Relaxed structures: Fm-3m Xe(110) on P21/c Sr2B2O5(001)

3 cells of Xe(110) on 2 of Sr2B2O5(001), with [1-1-2] along [100]; the film is strained by +3.0% and +0.7% in the plane and −0.8% along its normal. The learned potential PET-MAD placed the film on the substrate, for up to three pairs of terminations. DFT then relaxed up to 6 Å on each side of the interface, with the rest of the substrate held and the rest of the film rigid, and the same atoms of each slab alone.

The interface (B32O80Sr32Xe27), relaxed in r2SCAN+rVV10:
171
Lattice="0 7.7226 0 -10.6707 0 0 0 0 56" pbc="T T F"
O -6.015 6.994 7.09
O -0.68 6.994 7.09
Sr -7.571 1.355 7.354
Sr -2.236 1.355 7.354
O -9.163 3.147 7.374
O -3.828 3.147 7.374
O -6.235 3.324 7.548
O -0.899 3.324 7.548
Sr -7.756 5.225 7.605
Sr -2.421 5.225 7.605
B -10.313 3.571 7.938
B -4.978 3.571 7.938
B -10.531 7.442 8.06
B -5.195 7.442 8.06
O -9.176 7.328 8.181
O -3.84 7.328 8.181
O -5.945 0.465 9.067
O -0.61 0.465 9.067
O -10.067 4.434 9.089
O -4.731 4.434 9.089
O -6.892 5.241 9.922
O -1.557 5.241 9.922
B -5.539 5.141 10.041
B -0.204 5.141 10.041
B -5.726 1.266 10.212
B -0.39 1.266 10.212
Sr -8.262 7.31 10.635
Sr -2.927 7.31 10.635
O -9.854 1.459 10.781
O -4.519 1.459 10.781
O -6.878 1.725 10.773
O -1.542 1.725 10.773
Sr -8.479 3.531 10.975
Sr -3.144 3.531 10.975
O -10.134 5.647 11.068
O -4.799 5.647 11.068
O -7.495 7.284 12.992
O -2.16 7.284 12.992
Sr -5.817 1.72 13.083
Sr -0.482 1.72 13.083
O -7.184 3.795 13.238
O -1.849 3.795 13.238
O -9.539 3.505 13.316
O -4.203 3.505 13.316
Sr -5.576 5.646 13.419
Sr -0.241 5.646 13.419
B -8.374 3.959 13.855
B -3.039 3.959 13.855
B -8.251 0.102 13.987
B -2.915 0.102 13.987
O -9.598 0.01 14.125
O -4.263 0.01 14.125
O -7.451 0.867 14.91
O -2.116 0.867 14.91
O -8.555 4.722 15.041
O -3.22 4.722 15.041
O -6.408 5.579 15.826
O -1.073 5.579 15.826
B -7.755 5.487 15.964
B -2.42 5.487 15.964
B -7.631 1.631 16.096
B -2.296 1.631 16.096
Sr -10.429 7.666 16.532
Sr -5.094 7.666 16.532
O -6.467 2.085 16.636
O -1.132 2.085 16.636
O -8.822 1.794 16.713
O -3.486 1.794 16.713
Sr -10.189 3.87 16.868
Sr -4.854 3.87 16.868
O -8.511 6.029 16.959
O -3.176 6.029 16.959
O -5.843 7.639 18.893
O -0.508 7.639 18.893
Sr -7.521 2.075 18.985
Sr -2.186 2.075 18.985
O -6.154 4.151 19.14
O -0.819 4.151 19.14
O -9.135 3.86 19.217
O -3.8 3.86 19.217
Sr -7.762 6.001 19.32
Sr -2.426 6.001 19.32
B -10.299 4.314 19.757
B -4.964 4.314 19.757
B -10.423 0.458 19.889
B -5.088 0.458 19.889
O -9.076 0.366 20.027
O -3.74 0.366 20.027
O -5.887 1.223 20.811
O -0.552 1.223 20.811
O -10.119 5.078 20.943
O -4.783 5.078 20.943
O -6.93 5.935 21.727
O -1.595 5.935 21.727
B -5.583 5.843 21.865
B -0.248 5.843 21.865
B -5.707 1.986 21.997
B -0.371 1.986 21.997
Sr -8.244 0.299 22.434
Sr -2.909 0.299 22.434
O -6.871 2.441 22.537
O -1.536 2.441 22.537
O -9.852 2.15 22.614
O -4.517 2.15 22.614
Sr -8.485 4.225 22.769
Sr -3.149 4.225 22.769
O -10.163 6.384 22.861
O -4.827 6.384 22.861
O -7.473 0.28 24.78
O -2.129 0.288 24.781
Sr -5.811 2.418 24.883
Sr -0.477 2.416 24.877
O -9.547 4.214 25.093
O -4.212 4.219 25.089
O -7.188 4.486 25.06
O -1.852 4.484 25.071
Sr -5.593 6.353 25.221
Sr -0.259 6.353 25.222
B -8.39 4.675 25.645
B -3.058 4.677 25.648
B -8.213 0.792 25.805
B -2.867 0.797 25.808
O -9.568 0.705 25.925
O -4.222 0.707 25.926
O -7.402 1.494 26.755
O -2.054 1.497 26.762
O -8.6 5.476 26.791
O -3.272 5.482 26.792
O -6.486 6.317 27.674
O -1.156 6.318 27.67
B -7.842 6.211 27.799
B -2.51 6.21 27.802
B -7.638 2.357 27.903
B -2.303 2.358 27.91
Sr -10.412 0.705 28.25
Sr -5.084 0.707 28.237
O -8.889 2.603 28.318
O -3.562 2.615 28.288
O -6.478 2.785 28.451
O -1.156 2.773 28.497
Sr -10.234 4.572 28.505
Sr -4.894 4.579 28.515
O -8.657 6.669 28.77
O -3.32 6.663 28.782
Xe -7.577 4.227 31.465
Xe -0.602 6.629 31.456
Xe -3.957 1.529 31.625
Xe -7.585 0.27 33.529
Xe -0.416 2.807 33.559
Xe -4.029 5.368 33.613
Xe -4.002 1.512 35.824
Xe -7.558 4.097 35.782
Xe -0.437 6.662 35.77
Xe -7.549 0.222 37.922
Xe -0.435 2.796 37.922
Xe -3.992 5.37 37.922
Xe -3.992 1.509 40.069
Xe -7.549 4.083 40.069
Xe -0.435 6.657 40.069
Xe -7.549 0.222 42.215
Xe -0.435 2.796 42.215
Xe -3.992 5.37 42.215
Xe -4.018 1.522 44.41
Xe -7.575 4.096 44.41
Xe -0.461 6.67 44.41
Xe -7.569 0.232 46.58
Xe -0.455 2.806 46.58
Xe -4.012 5.38 46.58
Xe -4.009 1.523 48.788
Xe -7.565 4.097 48.788
Xe -0.452 6.671 48.788

The strained slab of Fm-3m Xe(110) alone (Xe27), relaxed in r2SCAN+rVV10:
27
Lattice="0 7.7226 0 -10.6707 0 0 0 0 30.72" pbc="T T F"
Xe -3.999 1.515 6.643
Xe -7.56 4.077 6.629
Xe -0.446 6.668 6.649
Xe -7.556 0.212 8.846
Xe -0.443 2.805 8.855
Xe -4.001 5.374 8.857
Xe -3.995 1.508 11.035
Xe -7.552 4.074 11.032
Xe -0.431 6.665 11.036
Xe -7.537 0.216 13.224
Xe -0.423 2.79 13.224
Xe -3.98 5.364 13.224
Xe -3.98 1.503 15.371
Xe -7.537 4.077 15.371
Xe -0.423 6.651 15.371
Xe -7.537 0.216 17.518
Xe -0.423 2.79 17.518
Xe -3.98 5.364 17.518
Xe -4.006 1.516 19.712
Xe -7.563 4.09 19.712
Xe -0.449 6.664 19.712
Xe -7.557 0.226 21.882
Xe -0.443 2.8 21.882
Xe -4 5.374 21.882
Xe -3.997 1.517 24.091
Xe -7.554 4.091 24.091
Xe -0.44 6.665 24.091
